Relaxed structures from a DFT study of these cases:
- a 2-atom Al cluster on Cu(100)
- a single Al adatom on Cu(100)
- a 3-atom Al cluster on Cu(100)
- a 4-atom Al cluster on Cu(100)
- a 5-atom Al cluster on Cu(100)
- a 6-atom Al cluster on Cu(100)

They can include metastable forms and reference structures, such as a clean host or a free molecule. Learned potentials proposed many of the starting structures, and made any amorphous part.

A slab (Al3Cu80), relaxed in RPBE with the first 32 atoms held:
83
Lattice="10.3891 0 0 0 10.3891 0 0 0 26.409" pbc="T T F"
Cu 0 0 2.063
Cu 2.598 0 2.063
Cu 5.194 0 2.063
Cu 7.792 0 2.063
Cu 0 2.598 2.063
Cu 2.598 2.598 2.063
Cu 5.194 2.598 2.063
Cu 7.792 2.598 2.063
Cu 0 5.194 2.063
Cu 2.598 5.194 2.063
Cu 5.194 5.194 2.063
Cu 7.792 5.194 2.063
Cu 0 7.792 2.063
Cu 2.598 7.792 2.063
Cu 5.194 7.792 2.063
Cu 7.792 7.792 2.063
Cu 1.299 1.299 3.9
Cu 3.896 1.299 3.9
Cu 6.493 1.299 3.9
Cu 9.091 1.299 3.9
Cu 1.299 3.896 3.9
Cu 3.896 3.896 3.9
Cu 6.493 3.896 3.9
Cu 9.091 3.896 3.9
Cu 1.299 6.493 3.9
Cu 3.896 6.493 3.9
Cu 6.493 6.493 3.9
Cu 9.091 6.493 3.9
Cu 1.299 9.091 3.9
Cu 3.896 9.091 3.9
Cu 6.493 9.091 3.9
Cu 9.091 9.091 3.9
Cu 0 0 5.74
Cu 2.592 0.005 5.743
Cu 7.797 0.005 5.743
Cu 0 2.598 5.739
Cu 2.592 2.594 5.743
Cu 5.195 2.599 5.733
Cu 7.797 2.594 5.743
Cu 0 5.19 5.739
Cu 2.598 5.195 5.735
Cu 5.195 5.202 5.731
Cu 7.792 5.195 5.735
Cu 0 7.795 5.738
Cu 2.599 7.79 5.732
Cu 5.195 7.785 5.733
Cu 7.79 7.79 5.732
Cu 5.195 10.387 5.732
Cu 1.283 1.3 7.597
Cu 3.896 1.299 7.569
Cu 6.493 1.299 7.569
Cu 9.107 1.299 7.597
Cu 1.299 3.885 7.584
Cu 3.897 3.893 7.57
Cu 6.493 3.893 7.571
Cu 9.091 3.885 7.584
Cu 1.298 6.493 7.574
Cu 3.893 6.493 7.579
Cu 6.497 6.493 7.579
Cu 9.091 6.493 7.574
Cu 1.3 9.1 7.579
Cu 3.897 9.093 7.57
Cu 6.492 9.093 7.57
Cu 9.089 9.1 7.579
Cu 2.597 5.195 9.348
Cu 5.195 5.191 9.343
Cu 7.792 5.195 9.348
Cu 2.597 7.793 9.346
Cu 5.195 7.794 9.344
Cu 7.793 7.793 9.346
Cu 5.195 0.002 9.355
Cu 2.639 2.62 9.395
Cu 5.195 2.595 9.355
Cu 7.751 2.619 9.395
Cu 0 5.216 9.354
Cu 0 7.77 9.353
Cu 0 10.307 9.447
Cu 2.641 10.368 9.39
Cu 7.749 10.368 9.39
Cu 0 2.677 9.455
Al 1.433 1.301 11.079
Al 8.958 1.301 11.079
Al 0.002 1.024 13.294

A slab (Al3Cu80), relaxed in PBEsol with the first 32 atoms held:
83
Lattice="10.08 0 0 0 10.08 0 0 0 25.623" pbc="T T F"
Cu 0 0 2.002
Cu 2.52 0 2.002
Cu 5.04 0 2.002
Cu 7.56 0 2.002
Cu 0 2.52 2.002
Cu 2.52 2.52 2.002
Cu 5.04 2.52 2.002
Cu 7.56 2.52 2.002
Cu 0 5.04 2.002
Cu 2.52 5.04 2.002
Cu 5.04 5.04 2.002
Cu 7.56 5.04 2.002
Cu 0 7.56 2.002
Cu 2.52 7.56 2.002
Cu 5.04 7.56 2.002
Cu 7.56 7.56 2.002
Cu 1.26 1.26 3.783
Cu 3.78 1.26 3.783
Cu 6.3 1.26 3.783
Cu 8.82 1.26 3.783
Cu 1.26 3.78 3.783
Cu 3.78 3.78 3.783
Cu 6.3 3.78 3.783
Cu 8.82 3.78 3.783
Cu 1.26 6.3 3.783
Cu 3.78 6.3 3.783
Cu 6.3 6.3 3.783
Cu 8.82 6.3 3.783
Cu 1.26 8.82 3.783
Cu 3.78 8.82 3.783
Cu 6.3 8.82 3.783
Cu 8.82 8.82 3.783
Cu 0 0.001 5.57
Cu 2.515 0.004 5.573
Cu 7.565 0.004 5.573
Cu 0 2.52 5.569
Cu 2.515 2.517 5.572
Cu 5.04 2.521 5.562
Cu 7.565 2.517 5.572
Cu 0 5.037 5.569
Cu 2.519 5.041 5.567
Cu 5.04 5.048 5.561
Cu 7.561 5.041 5.567
Cu 0 7.562 5.569
Cu 2.52 7.558 5.564
Cu 5.04 7.552 5.563
Cu 7.56 7.558 5.564
Cu 5.04 10.078 5.562
Cu 3.782 1.26 7.344
Cu 6.298 1.26 7.344
Cu 3.784 3.781 7.343
Cu 6.297 3.781 7.343
Cu 3.783 8.819 7.343
Cu 6.297 8.819 7.343
Cu 1.245 1.261 7.376
Cu 8.835 1.261 7.376
Cu 1.259 3.772 7.36
Cu 8.822 3.772 7.36
Cu 1.258 6.3 7.356
Cu 3.776 6.3 7.357
Cu 6.304 6.3 7.357
Cu 8.822 6.3 7.356
Cu 1.26 8.827 7.356
Cu 8.82 8.827 7.356
Cu 5.04 0.004 9.087
Cu 2.565 2.548 9.103
Cu 5.04 2.516 9.086
Cu 7.515 2.548 9.103
Cu 2.519 5.041 9.079
Cu 5.04 5.036 9.072
Cu 7.561 5.041 9.079
Cu 0 5.057 9.089
Cu 0 7.544 9.088
Cu 2.519 7.561 9.078
Cu 5.04 7.563 9.073
Cu 7.561 7.561 9.078
Cu 2.565 10.054 9.101
Cu 7.515 10.054 9.101
Cu 0 2.59 9.178
Cu 0 10.008 9.173
Al 1.428 1.268 10.782
Al 8.653 1.268 10.782
Al 0 0.793 12.915

A slab (Al4Cu80), relaxed in r2SCAN+rVV10 with the first 32 atoms held:
84
Lattice="10.0709 0 0 0 10.0709 0 0 0 25.6" pbc="T T F"
Cu 0 0 2
Cu 2.518 0 2
Cu 5.035 0 2
Cu 7.553 0 2
Cu 0 2.518 2
Cu 2.518 2.518 2
Cu 5.035 2.518 2
Cu 7.553 2.518 2
Cu 0 5.035 2
Cu 2.518 5.035 2
Cu 5.035 5.035 2
Cu 7.553 5.035 2
Cu 0 7.553 2
Cu 2.518 7.553 2
Cu 5.035 7.553 2
Cu 7.553 7.553 2
Cu 1.259 1.259 3.78
Cu 3.777 1.259 3.78
Cu 6.294 1.259 3.78
Cu 8.812 1.259 3.78
Cu 1.259 3.777 3.78
Cu 3.777 3.777 3.78
Cu 6.294 3.777 3.78
Cu 8.812 3.777 3.78
Cu 1.259 6.294 3.78
Cu 3.777 6.294 3.78
Cu 6.294 6.294 3.78
Cu 8.812 6.294 3.78
Cu 1.259 8.812 3.78
Cu 3.777 8.812 3.78
Cu 6.294 8.812 3.78
Cu 8.812 8.812 3.78
Cu 0 0.004 5.574
Cu 0 2.518 5.584
Cu 2.514 2.518 5.574
Cu 5.035 2.518 5.558
Cu 7.557 2.518 5.574
Cu 0 5.032 5.575
Cu 2.523 5.04 5.564
Cu 5.035 5.038 5.564
Cu 7.548 5.04 5.564
Cu 0 7.553 5.557
Cu 2.521 7.553 5.564
Cu 5.035 7.553 5.56
Cu 7.551 7.553 5.564
Cu 2.523 10.066 5.564
Cu 5.035 10.068 5.564
Cu 7.548 10.066 5.564
Cu 3.775 6.293 7.349
Cu 6.296 6.293 7.349
Cu 3.775 8.813 7.349
Cu 6.296 8.813 7.349
Cu 1.275 1.243 7.358
Cu 8.796 1.243 7.358
Cu 3.778 1.262 7.352
Cu 6.293 1.262 7.352
Cu 1.275 3.793 7.358
Cu 3.778 3.774 7.352
Cu 6.293 3.774 7.352
Cu 8.796 3.793 7.358
Cu 1.256 6.296 7.352
Cu 8.815 6.296 7.352
Cu 1.256 8.811 7.351
Cu 8.815 8.81 7.351
Cu 0 2.518 8.997
Cu 5.035 0.005 9.092
Cu 5.035 2.518 9.098
Cu 5.035 5.03 9.092
Cu 2.552 5.071 9.122
Cu 7.518 5.07 9.122
Cu 0 7.553 9.098
Cu 2.513 7.553 9.092
Cu 5.036 7.553 9.073
Cu 7.559 7.553 9.092
Cu 2.553 10.036 9.122
Cu 7.518 10.036 9.122
Cu 2.607 2.518 9.171
Cu 7.463 2.518 9.171
Cu 0 5.125 9.171
Cu 0 9.981 9.171
Al 1.329 1.188 10.812
Al 8.742 1.188 10.812
Al 1.329 3.847 10.812
Al 8.741 3.847 10.812

A slab (Al4Cu80), relaxed in r2SCAN+rVV10 with the first 32 atoms held:
84
Lattice="10.0709 0 0 0 10.0709 0 0 0 25.6" pbc="T T F"
Cu 0 0 2
Cu 2.518 0 2
Cu 5.035 0 2
Cu 7.553 0 2
Cu 0 2.518 2
Cu 2.518 2.518 2
Cu 5.035 2.518 2
Cu 7.553 2.518 2
Cu 0 5.035 2
Cu 2.518 5.035 2
Cu 5.035 5.035 2
Cu 7.553 5.035 2
Cu 0 7.553 2
Cu 2.518 7.553 2
Cu 5.035 7.553 2
Cu 7.553 7.553 2
Cu 1.259 1.259 3.78
Cu 3.777 1.259 3.78
Cu 6.294 1.259 3.78
Cu 8.812 1.259 3.78
Cu 1.259 3.777 3.78
Cu 3.777 3.777 3.78
Cu 6.294 3.777 3.78
Cu 8.812 3.777 3.78
Cu 1.259 6.294 3.78
Cu 3.777 6.294 3.78
Cu 6.294 6.294 3.78
Cu 8.812 6.294 3.78
Cu 1.259 8.812 3.78
Cu 3.777 8.812 3.78
Cu 6.294 8.812 3.78
Cu 8.812 8.812 3.78
Cu 5.031 -0.001 5.565
Cu 0.001 2.515 5.564
Cu 2.519 2.52 5.56
Cu 5.031 2.524 5.558
Cu 7.556 2.523 5.556
Cu -0.001 5.036 5.561
Cu 2.52 5.033 5.559
Cu 5.032 5.03 5.557
Cu 7.555 5.032 5.559
Cu 0.006 7.561 5.574
Cu 2.51 7.561 5.577
Cu 5.03 7.555 5.565
Cu 7.559 7.553 5.564
Cu 0.006 10.065 5.574
Cu 2.51 10.064 5.575
Cu 7.559 10.069 5.566
Cu 3.772 1.255 7.348
Cu 6.293 1.268 7.322
Cu 8.814 1.251 7.349
Cu 1.258 3.777 7.347
Cu 8.812 3.776 7.345
Cu 1.265 6.297 7.345
Cu 3.774 6.301 7.346
Cu 6.291 6.288 7.328
Cu 8.812 6.299 7.348
Cu 6.296 8.81 7.333
Cu 1.265 1.254 7.353
Cu 3.776 3.778 7.35
Cu 6.295 3.777 7.354
Cu 1.261 8.812 7.418
Cu 3.763 8.812 7.368
Cu 8.824 8.812 7.367
Cu 5.065 0.036 9.083
Cu 7.506 0.038 9.099
Cu 0.002 2.537 9.077
Cu 2.517 2.538 9.082
Cu 5.036 2.52 9.074
Cu 7.555 2.518 9.072
Cu 0.002 5.015 9.076
Cu 2.516 5.018 9.08
Cu 5.033 5.037 9.077
Cu 7.554 5.033 9.074
Cu 5.063 7.524 9.093
Cu 7.509 7.514 9.101
Cu 0 0.088 9.16
Cu 2.543 0.075 9.182
Cu 2.541 7.475 9.179
Cu 10.068 7.462 9.151
Al 8.698 8.812 10.709
Al 1.242 8.813 10.85
Al 3.993 8.839 10.808
Al 2.712 8.097 12.921

A slab (Al4Cu80), relaxed in RPBE with the first 32 atoms held:
84
Lattice="10.3891 0 0 0 10.3891 0 0 0 26.409" pbc="T T F"
Cu 0 0 2.063
Cu 2.598 0 2.063
Cu 5.194 0 2.063
Cu 7.792 0 2.063
Cu 0 2.598 2.063
Cu 2.598 2.598 2.063
Cu 5.194 2.598 2.063
Cu 7.792 2.598 2.063
Cu 0 5.194 2.063
Cu 2.598 5.194 2.063
Cu 5.194 5.194 2.063
Cu 7.792 5.194 2.063
Cu 0 7.792 2.063
Cu 2.598 7.792 2.063
Cu 5.194 7.792 2.063
Cu 7.792 7.792 2.063
Cu 1.299 1.299 3.9
Cu 3.896 1.299 3.9
Cu 6.493 1.299 3.9
Cu 9.091 1.299 3.9
Cu 1.299 3.896 3.9
Cu 3.896 3.896 3.9
Cu 6.493 3.896 3.9
Cu 9.091 3.896 3.9
Cu 1.299 6.493 3.9
Cu 3.896 6.493 3.9
Cu 6.493 6.493 3.9
Cu 9.091 6.493 3.9
Cu 1.299 9.091 3.9
Cu 3.896 9.091 3.9
Cu 6.493 9.091 3.9
Cu 9.091 9.091 3.9
Cu 0 0.001 5.743
Cu 2.597 2.598 5.743
Cu 5.195 2.597 5.732
Cu 7.793 2.598 5.744
Cu 0 5.194 5.744
Cu 2.605 5.202 5.734
Cu 5.195 5.199 5.737
Cu 7.785 5.202 5.734
Cu 0 7.792 5.732
Cu 2.602 7.792 5.736
Cu 5.195 7.792 5.739
Cu 7.787 7.792 5.736
Cu 2.605 10.382 5.734
Cu 5.195 10.385 5.737
Cu 7.785 10.382 5.734
Cu 0 2.597 5.751
Cu 1.317 1.28 7.572
Cu 3.895 1.3 7.579
Cu 6.495 1.3 7.579
Cu 9.072 1.28 7.572
Cu 1.317 3.915 7.573
Cu 3.895 3.895 7.579
Cu 6.495 3.895 7.579
Cu 9.072 3.915 7.573
Cu 1.298 6.492 7.579
Cu 3.892 6.489 7.58
Cu 6.498 6.489 7.58
Cu 9.092 6.492 7.579
Cu 1.298 9.092 7.579
Cu 3.892 9.095 7.58
Cu 6.498 9.095 7.58
Cu 9.092 9.092 7.579
Cu 0 2.597 9.234
Cu 5.195 7.792 9.345
Cu 5.195 0.005 9.358
Cu 2.695 2.597 9.45
Cu 5.195 2.597 9.361
Cu 7.694 2.597 9.449
Cu 2.628 5.226 9.41
Cu 5.195 5.19 9.358
Cu 7.761 5.226 9.41
Cu 0 5.292 9.449
Cu 0 7.792 9.361
Cu 2.593 7.792 9.358
Cu 7.797 7.792 9.358
Cu 0 10.291 9.449
Cu 2.628 10.358 9.41
Cu 7.761 10.358 9.41
Al 1.344 1.253 11.093
Al 9.046 1.253 11.093
Al 1.344 3.942 11.093
Al 9.045 3.941 11.093

A slab (Al4Cu80), relaxed in PBEsol with the first 32 atoms held:
84
Lattice="10.08 0 0 0 10.08 0 0 0 25.623" pbc="T T F"
Cu 0 0 2.002
Cu 2.52 0 2.002
Cu 5.04 0 2.002
Cu 7.56 0 2.002
Cu 0 2.52 2.002
Cu 2.52 2.52 2.002
Cu 5.04 2.52 2.002
Cu 7.56 2.52 2.002
Cu 0 5.04 2.002
Cu 2.52 5.04 2.002
Cu 5.04 5.04 2.002
Cu 7.56 5.04 2.002
Cu 0 7.56 2.002
Cu 2.52 7.56 2.002
Cu 5.04 7.56 2.002
Cu 7.56 7.56 2.002
Cu 1.26 1.26 3.783
Cu 3.78 1.26 3.783
Cu 6.3 1.26 3.783
Cu 8.82 1.26 3.783
Cu 1.26 3.78 3.783
Cu 3.78 3.78 3.783
Cu 6.3 3.78 3.783
Cu 8.82 3.78 3.783
Cu 1.26 6.3 3.783
Cu 3.78 6.3 3.783
Cu 6.3 6.3 3.783
Cu 8.82 6.3 3.783
Cu 1.26 8.82 3.783
Cu 3.78 8.82 3.783
Cu 6.3 8.82 3.783
Cu 8.82 8.82 3.783
Cu 0 0.004 5.577
Cu 0 2.52 5.587
Cu 2.516 2.52 5.577
Cu 5.04 2.52 5.561
Cu 7.564 2.52 5.577
Cu 0 5.037 5.578
Cu 2.525 5.045 5.567
Cu 5.04 5.043 5.567
Cu 7.555 5.045 5.567
Cu 0 7.56 5.56
Cu 2.523 7.56 5.567
Cu 5.04 7.56 5.563
Cu 7.557 7.56 5.567
Cu 2.525 10.075 5.567
Cu 5.04 10.077 5.567
Cu 7.555 10.075 5.567
Cu 1.276 1.244 7.362
Cu 8.804 1.244 7.362
Cu 3.782 1.263 7.355
Cu 6.298 1.263 7.355
Cu 1.276 3.796 7.362
Cu 3.781 3.777 7.355
Cu 6.298 3.777 7.355
Cu 8.804 3.796 7.362
Cu 1.258 6.302 7.355
Cu 3.779 6.299 7.353
Cu 6.301 6.299 7.353
Cu 8.823 6.302 7.355
Cu 1.258 8.819 7.355
Cu 3.779 8.822 7.353
Cu 6.302 8.822 7.353
Cu 8.823 8.819 7.355
Cu 0 2.52 8.998
Cu 5.04 0.005 9.092
Cu 5.04 2.52 9.098
Cu 5.04 5.035 9.092
Cu 2.555 5.075 9.123
Cu 7.525 5.075 9.123
Cu 0 7.56 9.098
Cu 2.515 7.56 9.092
Cu 5.04 7.56 9.074
Cu 7.566 7.56 9.092
Cu 2.555 10.045 9.122
Cu 7.525 10.045 9.122
Cu 2.61 2.52 9.172
Cu 7.47 2.52 9.172
Cu 0 5.13 9.172
Cu 0 9.99 9.172
Al 1.331 1.189 10.814
Al 8.75 1.19 10.814
Al 1.33 3.851 10.814
Al 8.749 3.851 10.814

A slab (Al4Cu80), relaxed in RPBE with the first 32 atoms held:
84
Lattice="10.3891 0 0 0 10.3891 0 0 0 26.409" pbc="T T F"
Cu 0 0 2.063
Cu 2.598 0 2.063
Cu 5.194 0 2.063
Cu 7.792 0 2.063
Cu 0 2.598 2.063
Cu 2.598 2.598 2.063
Cu 5.194 2.598 2.063
Cu 7.792 2.598 2.063
Cu 0 5.194 2.063
Cu 2.598 5.194 2.063
Cu 5.194 5.194 2.063
Cu 7.792 5.194 2.063
Cu 0 7.792 2.063
Cu 2.598 7.792 2.063
Cu 5.194 7.792 2.063
Cu 7.792 7.792 2.063
Cu 1.299 1.299 3.9
Cu 3.896 1.299 3.9
Cu 6.493 1.299 3.9
Cu 9.091 1.299 3.9
Cu 1.299 3.896 3.9
Cu 3.896 3.896 3.9
Cu 6.493 3.896 3.9
Cu 9.091 3.896 3.9
Cu 1.299 6.493 3.9
Cu 3.896 6.493 3.9
Cu 6.493 6.493 3.9
Cu 9.091 6.493 3.9
Cu 1.299 9.091 3.9
Cu 3.896 9.091 3.9
Cu 6.493 9.091 3.9
Cu 9.091 9.091 3.9
Cu -0.001 2.594 5.734
Cu 2.6 2.598 5.73
Cu 5.191 2.602 5.731
Cu 7.794 2.601 5.728
Cu 2.601 5.192 5.729
Cu 5.193 5.19 5.73
Cu 7.793 5.192 5.731
Cu 10.387 5.196 5.731
Cu 0.006 7.799 5.746
Cu 2.591 7.799 5.748
Cu 5.191 7.794 5.74
Cu 7.797 7.792 5.738
Cu 0.006 10.383 5.746
Cu 2.591 10.383 5.747
Cu 5.192 10.388 5.74
Cu 7.797 10.387 5.739
Cu 1.306 1.294 7.573
Cu 3.893 1.291 7.576
Cu 6.492 1.301 7.557
Cu 9.09 1.288 7.576
Cu 1.299 3.896 7.564
Cu 3.898 3.897 7.571
Cu 6.495 3.896 7.576
Cu 9.088 3.895 7.565
Cu 1.306 6.494 7.567
Cu 3.894 6.502 7.574
Cu 6.491 6.492 7.561
Cu 9.088 6.501 7.575
Cu 1.302 9.091 7.638
Cu 3.881 9.091 7.594
Cu 6.495 9.089 7.568
Cu 9.102 9.09 7.593
Cu 0.003 2.62 9.339
Cu 2.597 2.618 9.346
Cu 5.195 2.599 9.343
Cu 7.794 2.598 9.341
Cu 0.003 5.17 9.338
Cu 2.597 5.173 9.346
Cu 5.194 5.196 9.343
Cu 7.793 5.192 9.342
Cu 5.218 0.032 9.376
Cu 7.747 0.035 9.392
Cu 0.01 0.098 9.43
Cu 0.006 7.691 9.422
Cu 5.218 7.764 9.379
Cu 7.75 7.756 9.394
Cu 2.62 0.081 9.459
Cu 2.616 7.706 9.455
Al 9.021 9.091 10.998
Al 1.281 9.094 11.137
Al 4.075 9.11 11.099
Al 2.76 8.598 13.308

A slab (Al4Cu80), relaxed in PBEsol with the first 32 atoms held:
84
Lattice="10.08 0 0 0 10.08 0 0 0 25.623" pbc="T T F"
Cu 0 0 2.002
Cu 2.52 0 2.002
Cu 5.04 0 2.002
Cu 7.56 0 2.002
Cu 0 2.52 2.002
Cu 2.52 2.52 2.002
Cu 5.04 2.52 2.002
Cu 7.56 2.52 2.002
Cu 0 5.04 2.002
Cu 2.52 5.04 2.002
Cu 5.04 5.04 2.002
Cu 7.56 5.04 2.002
Cu 0 7.56 2.002
Cu 2.52 7.56 2.002
Cu 5.04 7.56 2.002
Cu 7.56 7.56 2.002
Cu 1.26 1.26 3.783
Cu 3.78 1.26 3.783
Cu 6.3 1.26 3.783
Cu 8.82 1.26 3.783
Cu 1.26 3.78 3.783
Cu 3.78 3.78 3.783
Cu 6.3 3.78 3.783
Cu 8.82 3.78 3.783
Cu 1.26 6.3 3.783
Cu 3.78 6.3 3.783
Cu 6.3 6.3 3.783
Cu 8.82 6.3 3.783
Cu 1.26 8.82 3.783
Cu 3.78 8.82 3.783
Cu 6.3 8.82 3.783
Cu 8.82 8.82 3.783
Cu 0.001 2.517 5.566
Cu 2.521 2.522 5.562
Cu 5.035 2.526 5.56
Cu 7.563 2.525 5.558
Cu -0.001 5.041 5.563
Cu 2.522 5.038 5.561
Cu 5.037 5.035 5.56
Cu 7.562 5.037 5.561
Cu 0.006 7.567 5.577
Cu 2.513 7.568 5.579
Cu 5.035 7.562 5.568
Cu 7.566 7.56 5.567
Cu 0.006 10.073 5.577
Cu 2.513 10.073 5.578
Cu 5.035 10.079 5.568
Cu 7.566 10.078 5.568
Cu 3.776 1.256 7.349
Cu 6.299 1.269 7.324
Cu 8.821 1.253 7.35
Cu 1.259 3.78 7.347
Cu 8.819 3.78 7.346
Cu 1.266 6.303 7.348
Cu 3.777 6.307 7.348
Cu 6.297 6.294 7.33
Cu 8.82 6.305 7.35
Cu 6.301 8.818 7.336
Cu 1.266 1.255 7.354
Cu 3.78 3.781 7.351
Cu 6.301 3.781 7.354
Cu 1.262 8.82 7.42
Cu 3.767 8.819 7.371
Cu 8.831 8.819 7.37
Cu 5.071 0.037 9.084
Cu 7.511 0.039 9.099
Cu 0.002 2.539 9.075
Cu 2.519 2.538 9.079
Cu 5.04 2.522 9.072
Cu 7.562 2.521 9.071
Cu 0.002 5.021 9.075
Cu 2.519 5.02 9.077
Cu 5.038 5.042 9.076
Cu 7.561 5.037 9.073
Cu 5.069 7.529 9.095
Cu 7.514 7.52 9.102
Cu 2.547 0.075 9.179
Cu 10.078 0.089 9.157
Cu 2.543 7.48 9.182
Cu 10.077 7.469 9.152
Al 8.701 8.821 10.707
Al 1.245 8.83 10.837
Al 4.001 8.848 10.801
Al 2.699 8.077 12.908

A slab (Al5Cu80), relaxed in r2SCAN+rVV10 with the first 32 atoms held:
85
Lattice="10.0709 0 0 0 10.0709 0 0 0 25.6" pbc="T T F"
Cu 0 0 2
Cu 2.518 0 2
Cu 5.035 0 2
Cu 7.553 0 2
Cu 0 2.518 2
Cu 2.518 2.518 2
Cu 5.035 2.518 2
Cu 7.553 2.518 2
Cu 0 5.035 2
Cu 2.518 5.035 2
Cu 5.035 5.035 2
Cu 7.553 5.035 2
Cu 0 7.553 2
Cu 2.518 7.553 2
Cu 5.035 7.553 2
Cu 7.553 7.553 2
Cu 1.259 1.259 3.78
Cu 3.777 1.259 3.78
Cu 6.294 1.259 3.78
Cu 8.812 1.259 3.78
Cu 1.259 3.777 3.78
Cu 3.777 3.777 3.78
Cu 6.294 3.777 3.78
Cu 8.812 3.777 3.78
Cu 1.259 6.294 3.78
Cu 3.777 6.294 3.78
Cu 6.294 6.294 3.78
Cu 8.812 6.294 3.78
Cu 1.259 8.812 3.78
Cu 3.777 8.812 3.78
Cu 6.294 8.812 3.78
Cu 8.812 8.812 3.78
Cu 7.55 0 5.57
Cu 10.067 0.007 5.572
Cu 0.006 2.52 5.589
Cu 2.515 2.517 5.577
Cu 5.04 2.515 5.555
Cu 7.55 2.509 5.564
Cu 0.002 5.032 5.578
Cu 2.525 5.038 5.562
Cu 5.034 5.038 5.569
Cu 7.546 5.042 5.561
Cu 5.033 7.549 5.562
Cu 0 7.555 5.563
Cu 2.519 7.551 5.569
Cu 7.549 7.558 5.563
Cu 2.525 10.068 5.56
Cu 5.038 10.069 5.566
Cu 3.78 1.256 7.348
Cu 8.786 3.776 7.334
Cu 6.293 6.296 7.349
Cu 8.804 6.31 7.34
Cu 1.256 8.814 7.345
Cu 3.773 8.809 7.346
Cu 1.272 1.242 7.36
Cu 6.3 1.26 7.358
Cu 8.806 1.252 7.374
Cu 1.288 3.798 7.369
Cu 3.785 3.768 7.35
Cu 6.295 3.772 7.35
Cu 1.26 6.297 7.355
Cu 3.766 6.291 7.363
Cu 6.293 8.81 7.355
Cu 8.815 8.819 7.354
Cu 0.018 2.542 9.028
Cu 5.033 0.004 9.093
Cu 5.038 2.515 9.095
Cu 5.049 5.029 9.092
Cu 7.509 5.062 9.121
Cu 10.009 5.078 9.107
Cu 2.528 7.58 9.13
Cu 5.031 7.551 9.087
Cu 7.551 7.556 9.097
Cu 10.045 7.575 9.129
Cu 2.557 10.039 9.122
Cu 7.521 10.041 9.133
Cu 2.607 2.49 9.176
Cu 7.473 2.521 9.184
Cu 2.595 5.025 9.161
Cu 0.005 10.002 9.175
Al 8.761 1.191 10.831
Al 8.741 3.854 10.839
Al 1.252 6.359 10.786
Al 1.349 1.141 10.85
Al 1.369 3.748 10.909

A slab (Al5Cu80), relaxed in r2SCAN+rVV10 with the first 32 atoms held:
85
Lattice="10.0709 0 0 0 10.0709 0 0 0 25.6" pbc="T T F"
Cu 0 0 2
Cu 2.518 0 2
Cu 5.035 0 2
Cu 7.553 0 2
Cu 0 2.518 2
Cu 2.518 2.518 2
Cu 5.035 2.518 2
Cu 7.553 2.518 2
Cu 0 5.035 2
Cu 2.518 5.035 2
Cu 5.035 5.035 2
Cu 7.553 5.035 2
Cu 0 7.553 2
Cu 2.518 7.553 2
Cu 5.035 7.553 2
Cu 7.553 7.553 2
Cu 1.259 1.259 3.78
Cu 3.777 1.259 3.78
Cu 6.294 1.259 3.78
Cu 8.812 1.259 3.78
Cu 1.259 3.777 3.78
Cu 3.777 3.777 3.78
Cu 6.294 3.777 3.78
Cu 8.812 3.777 3.78
Cu 1.259 6.294 3.78
Cu 3.777 6.294 3.78
Cu 6.294 6.294 3.78
Cu 8.812 6.294 3.78
Cu 1.259 8.812 3.78
Cu 3.777 8.812 3.78
Cu 6.294 8.812 3.78
Cu 8.812 8.812 3.78
Cu 2.52 0.003 5.571
Cu 5.035 0.004 5.573
Cu 7.551 0.003 5.571
Cu 0 2.518 5.558
Cu 2.522 2.518 5.573
Cu 5.035 2.518 5.568
Cu 7.549 2.518 5.573
Cu 0 5.042 5.558
Cu 2.52 5.033 5.572
Cu 5.035 5.031 5.573
Cu 7.551 5.033 5.572
Cu 0 7.553 5.568
Cu 2.512 7.553 5.557
Cu 5.035 7.553 5.558
Cu 7.559 7.553 5.557
Cu 0 10.065 5.557
Cu 1.261 1.262 7.346
Cu 8.81 1.262 7.346
Cu 1.261 3.774 7.346
Cu 8.81 3.774 7.346
Cu 3.779 6.292 7.346
Cu 6.292 6.292 7.346
Cu 3.779 8.815 7.346
Cu 6.292 8.815 7.346
Cu 3.78 1.263 7.372
Cu 6.291 1.263 7.372
Cu 3.78 3.773 7.372
Cu 6.291 3.773 7.372
Cu 1.263 6.291 7.352
Cu 8.808 6.291 7.352
Cu 1.263 8.816 7.351
Cu 8.808 8.816 7.351
Cu 0 0.008 9.089
Cu 0 2.518 9.086
Cu 5.035 2.518 9.132
Cu 0 5.028 9.089
Cu 2.486 5.067 9.119
Cu 7.585 5.067 9.119
Cu 0 7.553 9.073
Cu 2.525 7.553 9.089
Cu 5.035 7.553 9.086
Cu 7.546 7.553 9.089
Cu 2.486 10.04 9.119
Cu 7.585 10.04 9.119
Cu 2.433 2.518 9.17
Cu 7.638 2.518 9.17
Cu 5.035 5.12 9.17
Cu 5.035 9.986 9.17
Al 3.663 1.145 10.847
Al 6.408 1.145 10.847
Al 3.663 3.89 10.847
Al 6.408 3.89 10.847
Al 5.035 2.518 12.622
